Relaxed point defects in EuRu2P2 (I4/mmm)

Each is one defect in a periodic cell, named by the atoms that it adds and removes. Nearby atoms may have rearranged, and its site needn't be the most stable one. Unless it was free, the lattice is the bulk crystal's, which may come from another functional.

One interstitial He atom (Eu3HeP6Ru6, net moment 20.7 μB), relaxed in r2SCAN with the lattice free:
16
Lattice="-4.0535 3.9982 0.0002 2.0269 -1.9992 5.6222 -4.0598 15.9867 0.0003" pbc="T T T"
Eu -3.806 3.968 0.058
Eu -4.055 7.986 0.058
Eu -4.304 12.004 0.058
He -6.085 15.98 0.059
P -2.028 2.018 1.746
P -2.028 5.987 1.715
P -6.081 13.954 1.746
Ru 0.003 2.001 2.84
Ru -4.06 9.973 2.84
Ru -4.058 13.98 2.848
Ru -2.023 4 2.899
Ru -2.033 7.974 2.899
Ru -6.085 15.98 2.89
P -0.002 0.019 3.992
P -0.001 3.988 4.023
P -4.055 11.955 3.992
